Relaxed surfaces of Ca3MgSe4 (P4/mmm)

Miller indices refer to the conventional cell with roughly a = 4.2 Å, c = 11.7 Å. A slab's termination, or an adsorbate's site, needn't be the most stable one. Unless it was free, the lattice is the bulk crystal's, which may come from another functional.

A (110) slab (18 Ca, 6 Mg and 24 Se atoms), relaxed in r2SCAN+rVV10 with the first 16 atoms held:
48
Lattice="5.8243 0 0 0 11.5691 0 0 0 29.5808" pbc="T T F"
Se 0 0 13.334
Ca 2.912 0 13.334
Ca 0 2.946 13.334
Se 2.912 3.003 13.334
Se 0 5.785 13.334
Mg 2.912 5.785 13.334
Ca 0 8.623 13.334
Se 2.912 8.566 13.334
Ca 0 0 16.246
Se 2.912 0 16.246
Ca 2.912 2.946 16.246
Se 0 3.003 16.246
Mg 0 5.785 16.246
Se 2.912 5.785 16.246
Se 0 8.566 16.246
Ca 2.912 8.623 16.246
Se 0 0 7.372
Se 2.912 3.059 7.411
Se 2.912 8.51 7.411
Ca 2.912 0 7.505
Ca 0 2.952 7.551
Ca 0 8.617 7.551
Se 0 5.785 7.755
Mg 2.912 5.785 7.919
Ca 0 0 10.371
Se 2.912 0 10.384
Ca 2.912 2.928 10.392
Se 0 2.966 10.43
Se 0 8.603 10.43
Ca 2.912 8.641 10.392
Mg 0 5.785 10.457
Se 2.912 5.785 10.563
Se 0 5.785 19.018
Mg 2.912 5.785 19.123
Se 0 0 19.196
Ca 2.912 0 19.209
Ca 0 2.928 19.189
Se 2.912 2.966 19.151
Ca 0 8.641 19.189
Se 2.912 8.603 19.151
Mg 0 5.785 21.662
Se 2.912 5.785 21.826
Ca 2.912 2.952 22.03
Ca 2.912 8.617 22.03
Ca 0 0 22.076
Se 2.912 0 22.208
Se 0 3.059 22.169
Se 0 8.51 22.169
